Relaxed structures: AgZnInSe3

In AgZnInSe3, one In atom in 6 was replaced by Ga, Cd or Pb. All runs used one cell of 36 atoms, in which the atoms and the lattice relaxed.

Ga substituting for In in AgZnInSe3 (Cm), 1 in 6, relaxed in r2SCAN:
36
Lattice="-6.9369 6.1981 0.0302 6.9369 6.1981 -0.0302 5.1461 0 -10.8408" pbc="T T T"
Ag 5.057 4.143 -10.809
Ag 5.057 8.253 -10.809
Ag -1.784 6.198 -10.747
Se 9.439 6.198 -10.507
Se 2.429 4.25 -10.41
Se 2.429 8.146 -10.41
In 1.921 2.091 -8.966
In 8.858 4.108 -8.996
Ga 1.887 6.198 -8.989
Se 6.311 4.128 -8.477
Se -0.485 6.198 -8.453
Se 6.311 8.268 -8.477
Zn 5.711 2.05 -7.295
Zn 5.602 6.198 -7.337
Zn 5.711 10.347 -7.295
Se 3.203 6.198 -7
Se 3.339 2.046 -6.845
Se 3.339 10.35 -6.845
Ag 2.598 4.154 -5.434
Ag 9.426 6.198 -5.435
Ag 2.598 8.242 -5.434
Se -0.058 4.133 -5.065
Se 6.784 6.198 -5.125
Se -0.058 8.263 -5.065
In 6.254 4.128 -3.588
In -0.672 6.198 -3.556
In 6.254 8.268 -3.588
Se 3.715 4.116 -3.029
Se -3.223 6.198 -3.025
Se 3.715 8.28 -3.029
Zn 3.067 2.042 -1.828
Zn 3.084 6.198 -1.85
Zn 3.067 10.354 -1.828
Se 0.693 2.075 -1.408
Se 0.713 6.198 -1.414
Se 0.693 10.321 -1.408

Ga substituting for In in AgZnInSe3 (Cm), 1 in 6, relaxed in PBEsol:
36
Lattice="-6.8818 6.1707 0.0232 6.8818 6.1707 -0.0232 5.0948 0 -10.7176" pbc="T T T"
Ag 5.015 4.127 -10.698
Ag -1.776 6.171 -10.653
Ag 5.015 8.214 -10.698
Se 9.389 6.171 -10.395
Se 2.434 4.228 -10.305
Se 2.434 8.113 -10.305
In 8.774 4.092 -8.889
Ga 1.864 6.171 -8.886
In 8.774 8.249 -8.889
Se 6.224 4.11 -8.394
Se -0.517 6.171 -8.381
Se 6.224 8.231 -8.394
Zn 5.656 2.04 -7.207
Zn 5.554 6.171 -7.238
Zn 5.656 10.302 -7.207
Se 3.166 6.171 -6.877
Se 3.296 2.038 -6.73
Se 3.296 10.303 -6.73
Ag 2.566 4.132 -5.387
Ag 9.362 6.171 -5.378
Ag 2.566 8.209 -5.387
Se 6.768 6.171 -5.071
Se -0.034 4.116 -5.02
Se -0.034 8.226 -5.02
In 6.198 4.11 -3.543
In -0.675 6.171 -3.516
In 6.198 8.231 -3.543
Se 3.655 4.1 -3.016
Se -3.229 6.171 -3.008
Se 3.655 8.242 -3.016
Zn 3.043 2.038 -1.801
Zn 3.062 6.171 -1.825
Zn 3.043 10.304 -1.801
Se 0.679 2.07 -1.357
Se 0.701 6.171 -1.363
Se 0.679 10.271 -1.357

Cd substituting for In in AgZnInSe3 (Cm), 1 in 6, relaxed in r2SCAN:
36
Lattice="-6.9758 6.1708 0.038 6.9758 6.1708 -0.038 5.1868 0 -10.9427" pbc="T T T"
Ag 5.174 4.1 -10.926
Ag -1.793 6.171 -10.88
Ag 5.174 8.241 -10.926
Se 2.535 4.101 -10.599
Se 9.483 6.171 -10.607
Se 2.535 8.241 -10.599
In 8.867 4.079 -9.136
Cd 1.892 6.171 -9.061
In 8.867 8.263 -9.136
Se 6.33 4.111 -8.534
Se -0.677 6.171 -8.5
Se 6.33 8.231 -8.534
Zn 5.661 2.026 -7.364
Zn 5.661 10.315 -7.364
Zn 5.689 6.171 -7.31
Se 3.273 2.086 -6.91
Se 3.335 6.171 -6.894
Se 3.273 10.256 -6.91
Ag 2.574 4.153 -5.468
Ag 2.574 8.189 -5.468
Ag -4.341 6.171 -5.437
Se -0.096 4.115 -5.114
Se 6.94 6.171 -5.135
Se -0.096 8.227 -5.114
In 6.295 4.116 -3.629
In -0.685 6.171 -3.585
In 6.295 8.225 -3.629
Se 3.746 4.123 -3.088
Se 3.746 8.219 -3.088
Se -3.226 6.171 -3.03
Zn 3.12 6.171 -1.857
Zn 3.14 2.074 -1.838
Zn 3.14 10.268 -1.838
Se 0.737 2.05 -1.443
Se 0.728 6.171 -1.431
Se 0.737 10.291 -1.443

Cd substituting for In in AgZnInSe3 (Cm), 1 in 6, relaxed in PBEsol:
36
Lattice="-6.9187 6.1315 0.0335 6.9187 6.1315 -0.0335 5.1378 0 -10.8212" pbc="T T T"
Ag 5.127 4.072 -10.814
Ag 12.039 6.132 -10.84
Ag 5.127 8.191 -10.814
Se 2.538 4.087 -10.486
Se 9.429 6.132 -10.496
Se 2.538 8.176 -10.486
In 8.793 4.05 -9.025
Cd 1.869 6.132 -8.959
In 8.793 8.213 -9.025
Se 6.25 4.085 -8.459
Se 6.25 8.178 -8.459
Se -0.686 6.132 -8.435
Zn 5.611 2.013 -7.28
Zn 5.611 10.25 -7.28
Zn 5.631 6.132 -7.23
Se 3.241 2.071 -6.799
Se 3.287 6.132 -6.797
Se 3.241 10.192 -6.799
Ag 2.549 4.123 -5.405
Ag -4.323 6.132 -5.384
Ag 2.549 8.14 -5.405
Se -0.064 4.089 -5.075
Se 6.903 6.132 -5.093
Se -0.064 8.174 -5.075
In 6.241 4.089 -3.584
In 6.241 8.174 -3.584
In -0.679 6.132 -3.547
Se 3.692 4.095 -3.066
Se 3.692 8.169 -3.066
Se -3.224 6.132 -3.021
Zn 3.115 2.057 -1.814
Zn 3.091 6.132 -1.832
Zn 3.115 10.206 -1.814
Se 0.726 2.034 -1.394
Se 0.714 6.132 -1.381
Se 0.726 10.229 -1.394

Pb substituting for In in AgZnInSe3 (Cm), 1 in 6, relaxed in r2SCAN:
36
Lattice="-6.9915 6.2818 0.0218 6.9915 6.2818 -0.0218 5.1734 0 -10.8854" pbc="T T T"
Ag 5.198 4.177 -10.88
Ag 5.198 8.387 -10.88
Ag -1.826 6.282 -10.838
Se 2.555 4.032 -10.633
Se 9.476 6.282 -10.572
Se 2.555 8.532 -10.633
In 8.872 4.215 -9.065
In 8.872 8.348 -9.065
Pb 1.925 6.282 -9.03
Se 6.327 4.193 -8.478
Se 6.327 8.371 -8.478
Se -0.814 6.282 -8.409
Zn 5.626 2.115 -7.286
Zn 5.748 6.282 -7.251
Zn 5.626 10.448 -7.286
Se 3.247 2.117 -6.873
Se 3.247 10.447 -6.873
Se 3.4 6.282 -6.714
Ag 2.515 4.193 -5.425
Ag -4.356 6.282 -5.402
Ag 2.515 8.371 -5.425
Se -0.131 4.184 -5.08
Se 6.964 6.282 -5.076
Se -0.131 8.379 -5.08
In 6.315 4.197 -3.591
In -0.69 6.282 -3.568
In 6.315 8.367 -3.591
Se 3.755 4.209 -3.084
Se 3.755 8.355 -3.084
Se -3.229 6.282 -3.008
Zn 3.113 2.128 -1.899
Zn 3.102 6.282 -1.879
Zn 3.113 10.436 -1.899
Se 0.741 2.079 -1.435
Se 0.726 6.282 -1.432
Se 0.741 10.484 -1.435

Pb substituting for In in AgZnInSe3 (Cm), 1 in 6, relaxed in PBEsol:
36
Lattice="-6.9335 6.2533 0.0142 6.9335 6.2533 -0.0142 5.119 0 -10.7452" pbc="T T T"
Ag 5.11 0 -10.727
Se 2.552 4.022 -10.505
Se 2.552 8.485 -10.505
Se 9.421 6.253 -10.443
In 8.793 4.196 -8.939
Pb 1.893 6.253 -8.919
In 8.793 8.311 -8.939
Se 6.243 4.174 -8.386
Se 6.243 8.333 -8.386
Se -0.836 6.253 -8.32
Zn 5.579 2.108 -7.185
Zn 5.691 6.253 -7.162
Zn 5.579 10.398 -7.185
Se 3.212 2.1 -6.746
Se 3.212 10.407 -6.746
Se 3.354 6.253 -6.605
Ag 2.494 4.173 -5.375
Ag 2.494 8.334 -5.375
Ag -4.344 6.253 -5.348
Se -0.099 4.165 -5.026
Se 6.923 6.253 -5.017
Se -0.099 8.342 -5.026
In 6.255 4.177 -3.535
In -0.689 6.253 -3.522
In 6.255 8.33 -3.535
Se 3.693 4.188 -3.059
Se 3.693 8.319 -3.059
Se -3.232 6.253 -2.993
Zn 3.084 2.115 -1.87
Zn 3.075 6.253 -1.851
Zn 3.084 10.392 -1.87
Se 0.725 2.068 -1.376
Se 0.712 6.253 -1.375
Se 0.725 10.439 -1.376
Ag 0.025 4.159 -0.008
Ag 0.025 8.347 -0.008
